Relaxed point defects in Sr3Zn4As2O4 (I4/mmm)

Each is one defect in a periodic cell, named by the atoms that it adds and removes. Nearby atoms may have rearranged, and its site needn't be the most stable one. Unless it was free, the lattice is the bulk crystal's, which may come from another functional.

As in place of one O atom (As19O35Sr27Zn36, charge -1), loosely relaxed in r2SCAN:
117
Lattice="12.2221 0 0 0 12.2221 0 6.111 6.111 12.8164" pbc="T T T"
Sr 2.05 6.048 0.037
Sr 10.176 6.043 0.036
Sr 6.11 6.168 0.007
Sr 6.104 10.131 0.009
Sr 2.043 10.259 0.045
Sr 10.176 10.257 0.047
As 12.218 2.009 0.912
O 7.99 2.023 1.703
O 4.228 2.05 1.706
O 12.216 6.062 1.742
O 4.086 6.19 1.688
O 8.136 6.202 1.685
O 4.083 10.094 1.688
O 8.127 10.106 1.684
Zn 12.246 4.141 1.846
O 6.117 4.166 1.773
O 1.961 8.14 1.753
Zn 4.051 8.145 1.818
O 6.107 8.147 1.769
O 10.254 8.148 1.755
Zn 12.219 8.141 1.842
Zn 8.163 8.153 1.813
O 12.222 10.214 1.757
O 6.101 12.132 1.779
O 2.197 4.135 1.873
Zn 4.145 4.135 1.935
Zn 8.074 4.14 1.93
O 10.007 4.123 1.85
Zn 12.205 12.13 1.896
O 2.211 12.158 1.879
Zn 4.143 12.161 1.933
Zn 8.074 12.164 1.932
O 10.019 12.151 1.893
Sr 2.139 2.03 3.236
Sr 10.081 2.036 3.235
Sr 6.11 2.036 3.301
Sr 2.048 6.129 3.312
Sr 10.168 6.122 3.301
Sr 6.111 6.188 3.302
Sr 6.105 10.109 3.302
Sr 2.053 10.157 3.313
Sr 10.161 10.153 3.319
As 12.216 4.046 4.84
As 12.214 12.239 4.848
As 4.086 4.064 4.879
As 8.125 4.062 4.879
As 8.161 8.148 4.908
As 12.218 8.147 4.917
As 4.049 8.151 4.906
As 4.089 12.237 4.883
As 8.122 12.23 4.884
Zn 10.178 4.031 6.375
Zn 14.263 4.035 6.372
Zn 6.104 4.085 6.419
Zn 4.086 6.09 6.398
Zn 8.138 6.083 6.395
Zn 12.222 6.071 6.381
Zn 10.18 8.138 6.44
Zn 14.255 8.141 6.439
Zn 6.102 8.157 6.423
Zn 4.092 10.218 6.4
Zn 8.124 10.212 6.405
Zn 12.226 10.225 6.386
Zn 6.107 12.223 6.429
Zn 10.168 12.239 6.383
Zn 14.264 12.239 6.378
Zn 12.227 14.249 6.39
Zn 4.103 14.258 6.437
Zn 8.112 14.258 6.434
As 6.115 6.108 7.908
As 10.192 6.055 7.918
As 14.257 6.06 7.918
As 6.109 10.199 7.918
As 10.193 10.226 7.92
As 14.26 10.224 7.922
As 10.162 14.255 7.925
As 14.284 14.255 7.927
As 6.11 14.268 7.98
Sr 12.228 8.148 9.378
Sr 8.203 8.146 9.454
Sr 16.248 8.147 9.463
Sr 12.225 12.307 9.529
Sr 12.225 16.221 9.528
Sr 8.073 12.167 9.606
Sr 16.377 12.168 9.607
Sr 8.065 16.366 9.613
Sr 16.377 16.367 9.613
O 6.12 8.153 10.564
Zn 10.25 6.07 10.844
Zn 10.257 10.232 10.843
Zn 14.194 10.233 10.84
Zn 14.193 6.071 10.857
O 10.375 8.148 10.899
O 14.076 8.149 10.906
O 10.145 12.31 11.047
O 14.304 12.308 11.047
Zn 10.15 14.265 10.966
Zn 14.295 14.264 10.976
O 10.14 16.219 11.049
O 12.222 5.992 11.125
O 8.307 10.123 11.147
O 16.146 10.124 11.141
O 12.225 10.307 11.123
Zn 6.111 14.268 11.109
O 12.223 14.264 11.126
O 14.307 16.22 11.051
O 8.298 6.182 11.15
O 16.146 6.186 11.156
Zn 6.124 9.972 11.246
O 6.116 11.977 11.2
O 8.003 14.263 11.165
O 16.442 14.261 11.169
O 6.109 16.544 11.21
Zn 6.106 6.343 11.294
Sr 8.723 8.156 12.708
Sr 15.73 8.175 12.717
Sr 12.222 8.15 12.753

As in place of one Sr atom (As19O36Sr26Zn36, charge +1), loosely relaxed in r2SCAN:
117
Lattice="12.2221 0 0 0 12.2221 0 6.111 6.111 12.8164" pbc="T T T"
Sr 2.062 2.021 0.016
Sr 10.146 2.056 0.023
Sr 1.98 6.112 0.009
Sr 10.246 6.11 0.037
Sr 2.061 10.204 0.016
Sr 10.146 10.169 0.021
Sr 6.123 2.003 0.059
Sr 6.125 10.219 0.061
Sr 6.28 6.112 0.192
O 4.102 6.111 1.645
O 4.077 2.037 1.731
O 12.236 2.038 1.709
O 2.049 4.081 1.707
O 6.132 4.06 1.703
O 10.204 4.073 1.736
O 12.253 6.114 1.719
O 2.052 8.144 1.705
O 6.135 8.159 1.707
O 10.201 8.151 1.733
O 4.08 10.186 1.731
O 12.236 10.184 1.707
O 2.038 12.222 1.717
O 6.11 12.225 1.696
O 10.208 12.222 1.725
O 8.158 2.023 1.765
Zn 4.084 4.077 1.836
O 8.17 6.11 1.819
Zn 4.086 8.145 1.836
O 8.156 10.201 1.766
Zn 12.229 12.224 1.814
Zn 8.175 4.062 1.939
Zn 12.238 4.061 1.864
Zn 8.178 8.16 1.941
Zn 12.236 8.161 1.854
Zn 4.069 12.221 1.887
Zn 8.166 12.222 1.911
Sr 2.036 2.035 3.291
Sr 6.105 2.031 3.307
Sr 10.216 2.022 3.301
Sr 2.049 6.112 3.278
Sr 6.102 6.111 3.343
Sr 10.221 6.11 3.306
Sr 2.034 10.184 3.29
Sr 6.106 10.191 3.306
Sr 10.218 10.198 3.3
As 4.063 4.081 4.874
As 8.146 4.082 4.861
As 12.232 4.051 4.908
As 4.062 8.14 4.873
As 8.145 8.14 4.863
As 12.229 8.164 4.914
As 4.051 12.222 4.896
As 8.159 12.223 4.902
As 12.212 12.218 4.934
Zn 14.262 4.04 6.437
Zn 6.092 4.083 6.385
Zn 10.177 4.069 6.405
Zn 4.045 6.112 6.407
Zn 8.152 6.107 6.391
Zn 12.233 6.102 6.394
Zn 6.092 8.144 6.384
Zn 10.172 8.155 6.41
Zn 14.261 8.175 6.436
Zn 4.035 10.177 6.423
Zn 8.135 10.162 6.389
Zn 6.089 12.225 6.382
Zn 4.036 14.264 6.424
Zn 8.131 14.287 6.391
Zn 12.213 10.214 6.49
Zn 10.191 12.214 6.475
Zn 14.23 12.216 6.477
Zn 12.213 14.222 6.485
As 6.096 6.11 7.921
As 10.195 6.109 7.934
As 6.091 10.161 7.915
As 10.133 10.159 7.942
As 6.089 14.285 7.918
As 10.135 14.284 7.936
As 14.248 6.107 7.951
As 14.263 10.2 7.975
As 14.26 14.237 7.974
Sr 8.007 12.225 9.41
Sr 8.12 8.086 9.508
Sr 16.265 8.147 9.549
Sr 12.239 8.197 9.466
Sr 16.348 12.222 9.533
Sr 12.241 16.246 9.467
Sr 16.262 16.299 9.549
Sr 8.12 16.362 9.509
As 11.799 12.229 9.94
O 10.14 12.231 10.69
Zn 10.054 10.113 10.781
Zn 10.052 14.34 10.783
Zn 10.253 6.114 10.909
Zn 14.185 6.114 10.938
Zn 14.31 10.3 10.858
O 12.099 10.701 10.936
O 12.105 13.752 10.94
Zn 14.313 14.143 10.866
Zn 6.104 6.112 11.007
Zn 6.119 10.163 10.966
Zn 6.118 14.283 10.961
O 8.294 6.112 11.093
O 12.264 6.11 11.075
O 16.086 6.113 11.12
O 6.109 8.029 11.106
O 10.321 8.21 11.092
O 14.102 8.373 11.112
O 16.385 10.143 11.076
O 8.107 10.162 11.097
O 6.138 12.222 11.091
O 8.103 14.285 11.095
O 16.385 14.298 11.075
O 14.106 16.072 11.115
O 10.321 16.238 11.093
O 6.106 16.417 11.106
O 14.411 12.22 11.251

As in place of one Sr atom (As19O36Sr26Zn36, charge -1), relaxed in r2SCAN:
117
Lattice="12.2221 0 0 0 12.2221 0 6.111 6.111 12.8164" pbc="T T T"
Sr 2.042 2.044 0.013
Sr 6.14 2.024 0.017
Sr 10.146 2.066 0.006
Sr 1.962 6.096 0.046
Sr 10.189 6.079 0.015
Sr 6.117 10.247 0.038
Sr 10.172 10.176 0.007
Sr 1.963 10.252 0.047
Zn 4.078 8.135 1.23
O 4.074 2.033 1.731
O 8.158 2.023 1.743
O 12.21 2.026 1.73
O 2.015 4.052 1.728
O 10.187 4.053 1.742
O 4.071 6.026 1.707
O 12.212 6.09 1.726
O 6.19 8.141 1.704
O 10.183 8.141 1.726
O 8.162 10.195 1.725
O 12.197 10.195 1.721
O 2.019 12.239 1.722
O 6.119 12.221 1.724
O 10.181 12.223 1.728
Zn 4.08 4.053 1.847
O 6.139 4.051 1.754
O 8.167 6.076 1.754
O 1.961 8.142 1.771
Zn 8.162 8.133 1.845
O 4.071 10.25 1.77
Zn 8.149 4.062 1.878
Zn 12.222 4.059 1.878
Zn 12.206 8.143 1.87
Zn 4.065 12.228 1.87
Zn 8.148 12.208 1.875
Zn 12.212 12.22 1.872
Sr 6.066 6.149 3.226
Sr 2.032 2.029 3.286
Sr 6.115 2.021 3.286
Sr 10.192 2.018 3.286
Sr 10.191 6.097 3.289
Sr 2.091 6.151 3.264
Sr 2.082 10.129 3.271
Sr 6.062 10.12 3.26
Sr 10.183 10.179 3.284
As 8.177 4.034 4.942
As 4.112 4.081 4.879
As 12.266 4.083 4.882
As 4.078 8.138 4.941
As 8.129 8.102 4.883
As 12.233 8.16 4.915
As 4.062 12.199 4.914
As 8.134 12.172 4.88
As 12.237 12.197 4.881
Zn 6.107 4.083 6.435
Zn 10.246 4.142 6.375
Zn 14.31 4.079 6.418
Zn 4.085 6.11 6.436
Zn 8.136 6.107 6.441
Zn 12.253 6.139 6.416
Zn 6.104 8.133 6.442
Zn 10.173 8.151 6.4
Zn 8.142 10.13 6.421
Zn 6.088 12.184 6.415
Zn 10.194 12.172 6.376
Zn 8.087 14.189 6.377
Zn 12.256 14.244 6.377
Zn 4.08 14.252 6.398
Zn 14.273 8.187 6.472
Zn 4.046 10.164 6.473
Zn 12.216 10.199 6.476
Zn 14.243 12.216 6.472
As 10.188 6.11 7.943
As 10.168 10.162 7.937
As 10.216 14.225 7.9
As 6.114 14.251 7.94
As 14.284 14.273 7.928
As 6.116 6.105 7.984
As 14.266 6.109 7.961
As 6.113 10.174 7.966
As 14.225 10.219 7.998
Sr 12.243 8.154 9.55
Sr 8.108 12.225 9.499
Sr 16.287 12.199 9.548
Sr 12.215 16.339 9.494
Sr 16.299 16.288 9.543
Sr 8.158 8.146 9.551
Sr 16.251 8.19 9.554
As 11.653 12.801 9.578
Sr 8.165 16.279 9.558
O 10.338 12.305 10.662
O 12.164 14.116 10.657
Zn 10.254 10.133 10.885
Zn 14.158 10.29 10.879
Zn 14.311 14.195 10.863
Zn 6.108 14.263 10.948
Zn 6.092 6.126 10.961
Zn 10.182 6.107 10.956
Zn 14.264 6.123 10.963
Zn 6.086 10.18 10.976
O 8.063 14.228 11.019
O 10.21 16.371 11.019
O 8.103 6.126 11.118
O 12.302 6.088 11.115
O 16.248 6.109 11.105
O 10.2 8.06 11.058
O 6.117 8.205 11.11
O 14.244 8.195 11.079
O 8.308 10.246 11.126
O 16.239 10.195 11.08
O 6.129 12.134 11.118
O 16.378 14.243 11.051
O 14.206 16.152 11.116
O 6.092 16.335 11.116
O 12.162 10.131 11.264
O 14.313 12.283 11.262
Zn 10.021 14.406 11.638
Sr 12.279 12.166 12.783

As in place of one Sr atom (As19O36Sr26Zn36, charge -3), relaxed in r2SCAN:
117
Lattice="12.2221 0 0 0 12.2221 0 6.111 6.111 12.8164" pbc="T T T"
Sr 1.988 2.027 0
Sr 10.195 2.023 0
Sr 6.172 2.051 0
Sr 10.108 6.112 0.001
Sr 10.193 10.199 -0.001
Zn 4.103 4.064 1.41
Zn 4.102 8.157 1.406
O 4.049 2.01 1.681
O 8.18 2.001 1.696
O 12.221 2.03 1.731
O 10.182 4.041 1.709
O 1.987 4.084 1.707
O 12.178 6.112 1.728
O 1.993 8.134 1.706
O 10.179 8.18 1.705
O 4.05 10.212 1.678
O 8.177 10.213 1.697
O 12.224 10.184 1.731
O 2.025 12.221 1.713
O 6.105 12.221 1.705
O 10.209 12.218 1.737
O 6.153 3.942 1.848
Zn 8.119 4.098 1.806
O 8.284 6.109 1.824
Zn 8.116 8.116 1.804
O 6.148 8.275 1.848
Zn 4.072 12.221 1.77
Zn 8.145 12.218 1.848
Zn 12.2 4.068 1.861
Zn 12.201 8.15 1.857
Zn 12.231 12.218 1.906
O 4.073 6.103 1.979
Sr 6.158 6.108 3.091
Sr 2.082 2.081 3.244
Sr 2.084 10.135 3.245
Sr 6.077 2.03 3.276
Sr 10.171 2.038 3.264
Sr 2.068 6.11 3.272
Sr 10.199 6.109 3.294
Sr 6.076 10.187 3.276
Sr 10.17 10.174 3.265
As 12.244 12.221 4.833
As 4.098 4.087 4.914
As 8.138 4.073 4.88
As 12.242 4.075 4.871
As 4.096 8.143 4.923
As 8.13 8.132 4.883
As 12.24 8.133 4.873
As 4.074 12.227 4.892
As 8.13 12.219 4.86
Zn 6.114 4.085 6.435
Zn 10.187 4.053 6.39
Zn 14.289 4.066 6.414
Zn 4.099 6.115 6.438
Zn 8.157 6.101 6.401
Zn 12.239 6.103 6.412
Zn 6.113 8.142 6.44
Zn 10.18 8.154 6.385
Zn 14.286 8.163 6.419
Zn 4.079 10.18 6.433
Zn 8.162 10.173 6.392
Zn 12.228 10.189 6.374
Zn 6.108 12.23 6.419
Zn 10.204 12.217 6.366
Zn 14.252 12.228 6.399
Zn 12.23 14.246 6.385
Zn 4.078 14.278 6.423
Zn 8.168 14.258 6.396
As 10.19 6.108 7.922
As 10.205 10.191 7.885
As 14.251 10.201 7.929
As 10.207 14.244 7.894
As 14.256 14.254 7.931
As 6.143 6.112 7.977
As 14.259 6.114 7.954
As 6.134 10.196 7.952
As 6.133 14.257 7.952
Sr 12.194 8.148 9.535
Sr 16.287 8.161 9.55
Sr 8.198 12.223 9.542
Sr 16.314 12.225 9.523
Sr 12.199 16.305 9.533
Sr 16.286 16.293 9.55
Sr 8.201 8.193 9.568
Sr 8.2 16.26 9.566
Sr 12.278 12.222 9.722
Zn 6.121 6.113 10.912
Zn 6.1 10.189 10.95
O 10.196 12.232 10.851
Zn 6.1 14.267 10.941
Zn 10.191 6.115 11.046
Zn 14.266 6.116 10.954
O 12.261 10.055 10.964
Zn 14.235 10.215 11.015
O 14.397 12.224 10.992
Zn 14.237 14.236 11.009
O 12.266 14.393 10.962
O 8.136 6.112 11.101
O 12.232 6.114 11.103
O 16.323 6.115 11.079
O 10.167 8.115 11.138
O 14.295 8.127 11.115
O 6.117 8.151 11.081
O 8.117 10.198 11.103
O 16.299 10.159 11.111
O 6.078 12.227 11.085
O 8.115 14.254 11.101
O 16.297 14.289 11.107
O 6.115 16.301 11.084
O 10.169 16.337 11.134
O 14.298 16.327 11.117
Zn 10.22 10.168 11.415
Zn 10.22 14.289 11.395
Sr 7.937 12.224 12.814
As 11.011 12.228 12.808
Sr 8.1 16.307 12.815
Sr 12.282 16.281 12.814

As in place of one Sr atom (As19O36Sr26Zn36, charge -2, atomic moments summing to 0.6 μB), relaxed in r2SCAN:
117
Lattice="12.2221 0 0 0 12.2221 0 6.111 6.111 12.8164" pbc="T T T"
Sr 1.993 2.031 -0.001
Sr 6.151 2.063 -0.001
Sr 10.092 6.117 0.001
Sr 2.013 10.173 0
Zn 4.098 4.036 1.541
O 4.044 2.002 1.671
O 8.172 2.009 1.683
O 12.225 2.046 1.72
O 2.02 4.092 1.707
O 10.176 4.052 1.706
O 12.194 6.113 1.718
O 2.046 8.124 1.701
Zn 4.117 8.164 1.716
O 10.169 8.171 1.707
O 4.049 10.212 1.675
O 8.171 10.212 1.688
O 12.232 10.16 1.728
O 2.015 12.218 1.71
O 6.108 12.224 1.693
O 10.219 12.217 1.719
Zn 8.115 4.099 1.816
O 8.256 6.111 1.829
Zn 8.108 8.117 1.825
Zn 4.073 12.22 1.778
Zn 8.156 12.224 1.801
O 6.135 3.96 1.874
Zn 12.205 4.067 1.868
Zn 12.209 8.144 1.875
O 6.125 8.274 1.883
Zn 12.229 12.215 1.885
O 4.076 6.12 1.958
Sr 6.172 6.099 3.147
Sr 2.069 2.063 3.246
Sr 6.092 2.01 3.28
Sr 10.168 2.038 3.257
Sr 2.046 6.096 3.287
Sr 10.195 6.109 3.29
Sr 2.066 10.163 3.253
Sr 6.108 10.228 3.291
Sr 10.167 10.175 3.261
As 12.227 12.225 4.843
As 4.097 4.079 4.899
As 8.147 4.064 4.897
As 12.23 4.069 4.867
As 4.096 8.147 4.901
As 8.139 8.141 4.893
As 12.229 8.141 4.857
As 4.071 12.227 4.884
As 8.139 12.23 4.878
Zn 6.112 4.08 6.431
Zn 10.189 4.055 6.408
Zn 14.291 4.075 6.398
Zn 4.098 6.111 6.425
Zn 8.16 6.101 6.417
Zn 12.234 6.106 6.392
Zn 6.115 8.14 6.434
Zn 10.18 8.156 6.389
Zn 14.288 8.158 6.394
Zn 4.088 10.177 6.416
Zn 8.166 10.176 6.409
Zn 12.231 10.191 6.375
Zn 6.107 12.23 6.424
Zn 10.204 12.223 6.378
Zn 14.255 12.229 6.394
Zn 12.233 14.249 6.393
Zn 4.076 14.28 6.413
Zn 8.173 14.258 6.426
As 10.197 6.116 7.927
As 14.269 6.118 7.934
As 10.213 10.191 7.899
As 14.27 10.188 7.91
As 10.209 14.253 7.926
As 14.265 14.268 7.924
As 6.129 6.111 7.967
As 6.122 10.186 7.955
As 6.128 14.259 7.957
Sr 12.208 8.133 9.53
Sr 8.17 12.211 9.528
Sr 16.309 12.228 9.522
Sr 12.231 16.345 9.524
Sr 8.195 8.186 9.565
Sr 16.283 8.158 9.553
Sr 8.179 16.286 9.561
Sr 16.285 16.295 9.557
Sr 12.296 12.219 9.669
Zn 6.121 6.118 10.93
O 12.248 10.076 10.94
Zn 6.099 10.193 10.936
O 10.193 12.255 10.856
Zn 6.103 14.267 10.935
O 12.247 14.393 10.937
Zn 10.188 6.113 11.037
Zn 14.269 6.117 11.002
Zn 14.232 10.218 10.997
O 14.374 12.23 10.986
Zn 14.232 14.24 11
O 8.129 6.115 11.103
O 12.225 6.116 11.115
O 16.332 6.115 11.092
O 10.164 8.115 11.149
O 14.286 8.126 11.124
O 6.122 8.171 11.088
O 8.142 10.209 11.107
O 16.288 10.168 11.107
O 6.089 12.23 11.096
O 8.154 14.246 11.114
Zn 10.232 14.288 11.078
O 16.29 14.285 11.108
O 6.125 16.285 11.09
O 10.166 16.329 11.139
O 14.292 16.327 11.127
Zn 10.221 10.152 11.293
Sr 16.308 8.155 12.811
As 10.977 12.115 12.814
Sr 7.936 12.225 12.814
Sr 12.252 16.259 12.814
Sr 16.308 16.289 12.814

As in place of one Zn atom (As19O36Sr27Zn35, charge +3), loosely relaxed in r2SCAN:
117
Lattice="12.2221 0 0 0 12.2221 0 6.111 6.111 12.8164" pbc="T T T"
O 4.011 1.978 1.726
O 8.205 1.963 1.72
O 1.975 4.017 1.726
O 6.113 4.044 1.696
O 10.24 4.008 1.725
O 4.037 6.122 1.696
O 8.185 6.122 1.691
O 12.215 6.101 1.722
O 1.957 8.213 1.72
O 6.113 8.193 1.691
O 10.259 8.22 1.72
O 4 10.247 1.725
O 8.215 10.261 1.719
O 6.098 12.217 1.723
O 12.229 1.798 1.847
Zn 4.068 4.075 1.849
Zn 8.15 4.075 1.845
Zn 4.067 8.16 1.843
Zn 8.154 8.162 1.833
O 12.23 10.459 1.841
O 1.789 12.232 1.848
O 10.449 12.234 1.843
Zn 12.221 4.137 1.935
Zn 12.221 8.068 1.925
Zn 4.133 12.225 1.935
Zn 8.066 12.225 1.925
As 12.227 12.235 2.182
Sr 6.111 6.12 3.242
Sr 6.109 2.053 3.281
Sr 2.05 6.115 3.284
Sr 10.164 6.111 3.283
Sr 6.106 10.168 3.285
Sr 2.111 2.115 3.369
Sr 10.104 2.108 3.365
Sr 2.104 10.107 3.37
Sr 10.115 10.118 3.363
As 4.094 4.099 4.846
As 8.117 4.098 4.847
As 12.219 4.102 4.835
As 4.086 8.128 4.849
As 8.126 8.132 4.845
As 12.213 8.12 4.837
As 4.095 12.224 4.833
As 8.112 12.219 4.837
As 12.221 12.223 4.806
Zn 6.101 4.087 6.405
Zn 10.159 4.09 6.381
Zn 14.28 4.089 6.377
Zn 4.089 6.108 6.407
Zn 8.142 6.115 6.398
Zn 12.23 6.104 6.402
Zn 6.105 8.138 6.399
Zn 10.158 8.124 6.379
Zn 14.279 8.124 6.375
Zn 12.226 10.103 6.368
Zn 4.09 10.164 6.383
Zn 8.126 10.16 6.378
Zn 6.099 12.227 6.401
Zn 10.096 12.221 6.368
Zn 14.337 12.222 6.365
Zn 4.091 14.284 6.378
Zn 8.128 14.284 6.372
Zn 12.224 14.34 6.36
As 10.199 10.193 7.847
As 10.201 14.245 7.85
As 6.116 6.111 7.924
As 10.187 6.11 7.906
As 14.266 6.107 7.907
As 6.111 10.183 7.904
As 14.248 10.196 7.852
As 14.248 14.246 7.852
As 6.111 14.263 7.905
Sr 8.144 8.144 9.537
Sr 12.224 8.148 9.526
Sr 16.302 8.146 9.539
Sr 8.151 12.218 9.527
Sr 12.224 12.22 9.506
Sr 16.295 12.219 9.528
Sr 8.149 16.298 9.543
Sr 12.224 16.293 9.53
Sr 16.299 16.297 9.54
Zn 6.111 6.108 11.01
Zn 10.188 6.107 10.974
Zn 14.258 6.108 10.972
Zn 6.112 10.184 10.973
Zn 10.194 10.189 10.972
Zn 14.252 10.189 10.977
Zn 10.193 14.248 10.98
Zn 6.113 14.253 10.971
Zn 14.255 14.25 10.983
O 8.152 6.111 11.139
O 12.223 6.109 11.086
O 16.293 6.11 11.137
O 6.112 8.15 11.14
O 10.183 8.149 11.092
O 14.262 8.15 11.094
O 8.155 10.178 11.094
O 12.222 10.183 11.077
O 16.291 10.18 11.095
O 6.113 12.218 11.085
O 10.188 12.219 11.076
O 14.259 12.219 11.076
O 8.155 14.258 11.094
O 12.223 14.255 11.076
O 16.293 14.257 11.095
O 6.111 16.289 11.135
O 10.184 16.287 11.095
O 14.264 16.288 11.096
Sr 12.219 8.132 12.79
Sr 8.164 8.165 12.796
Sr 16.279 8.161 12.795
Sr 8.132 12.218 12.788
Sr 12.223 12.223 12.778
Sr 16.311 12.219 12.787
Sr 8.16 16.281 12.789
Sr 12.219 16.312 12.786
Sr 16.286 16.286 12.79

As in place of one Zn atom (As19O36Sr27Zn35, charge +1), loosely relaxed in r2SCAN:
117
Lattice="12.2221 0 0 0 12.2221 0 6.111 6.111 12.8164" pbc="T T T"
As 12.226 12.227 1.243
O 4.023 1.988 1.728
O 8.197 1.962 1.726
O 1.98 4.026 1.726
O 6.12 4.046 1.729
O 10.229 4.014 1.729
O 4.044 6.117 1.73
O 8.183 6.119 1.732
O 12.211 6.1 1.722
O 1.964 8.198 1.724
O 6.117 8.183 1.733
O 10.248 8.211 1.727
O 4.013 10.229 1.727
O 8.206 10.252 1.725
O 6.093 12.216 1.724
O 12.229 1.849 1.768
O 12.23 10.403 1.762
O 1.852 12.23 1.769
O 10.404 12.229 1.759
Zn 4.063 4.064 1.914
Zn 8.161 4.06 1.923
Zn 12.216 4.095 1.877
Zn 12.217 8.108 1.875
Zn 4.059 8.161 1.922
Zn 8.162 8.164 1.93
Zn 4.089 12.218 1.885
Zn 8.104 12.218 1.87
Sr 2 2.006 3.324
Sr 6.105 2.018 3.289
Sr 10.22 1.994 3.319
Sr 2.016 6.106 3.289
Sr 6.112 6.112 3.269
Sr 10.2 6.107 3.29
Sr 1.994 10.221 3.319
Sr 6.104 10.201 3.29
Sr 10.227 10.231 3.315
As 4.064 4.069 4.836
As 8.156 4.064 4.827
As 4.057 8.162 4.831
As 8.16 8.165 4.823
As 12.22 4.054 4.877
As 12.217 8.167 4.872
As 4.049 12.222 4.874
As 8.161 12.217 4.876
As 12.217 12.221 4.971
Zn 8.149 6.121 6.349
Zn 6.118 4.075 6.355
Zn 10.171 4.077 6.391
Zn 14.261 4.074 6.394
Zn 4.076 6.121 6.357
Zn 12.226 6.107 6.389
Zn 6.117 8.149 6.353
Zn 10.176 8.153 6.39
Zn 14.252 8.154 6.391
Zn 4.076 10.176 6.392
Zn 8.155 10.177 6.394
Zn 6.101 12.226 6.39
Zn 4.074 14.267 6.389
Zn 8.154 14.257 6.389
Zn 12.214 10.185 6.465
Zn 10.182 12.214 6.468
Zn 14.255 12.215 6.463
Zn 12.213 14.26 6.466
As 6.117 6.115 7.859
As 10.176 6.114 7.897
As 14.271 6.114 7.903
As 6.112 10.175 7.9
As 6.111 14.27 7.899
As 14.282 14.28 7.948
As 10.163 10.159 7.959
As 14.281 10.161 7.951
As 10.159 14.281 7.953
Sr 8.116 8.112 9.548
Sr 12.223 8.137 9.538
Sr 16.331 8.115 9.543
Sr 8.138 12.224 9.538
Sr 12.222 12.225 9.527
Sr 16.307 12.223 9.535
Sr 8.113 16.332 9.544
Sr 12.222 16.306 9.535
Sr 16.336 16.332 9.541
Zn 10.19 10.189 10.924
Zn 14.254 10.191 10.919
Zn 10.19 14.255 10.919
Zn 14.257 14.257 10.914
Zn 10.189 6.108 10.994
Zn 14.254 6.11 10.986
Zn 6.111 10.188 10.986
Zn 6.111 14.251 10.993
O 8.173 6.111 11.11
O 12.223 6.108 11.098
O 16.27 6.112 11.111
O 10.193 8.148 11.106
O 6.11 8.175 11.11
O 14.254 8.153 11.106
O 8.155 10.189 11.105
O 12.221 10.189 11.086
O 16.29 10.191 11.106
O 6.112 12.218 11.098
O 10.189 12.224 11.086
O 14.257 12.224 11.082
O 8.151 14.254 11.105
O 12.222 14.258 11.082
O 16.295 14.253 11.105
O 6.11 16.271 11.111
O 10.19 16.292 11.106
O 14.257 16.29 11.103
Zn 6.113 6.113 11.306
Sr 8.204 8.205 12.776
Sr 12.219 8.157 12.802
Sr 16.237 8.202 12.775
Sr 8.157 12.219 12.802
Sr 12.226 12.226 12.8
Sr 16.282 12.22 12.802
Sr 8.201 16.238 12.776
Sr 16.241 16.242 12.773
Sr 12.219 16.282 12.802
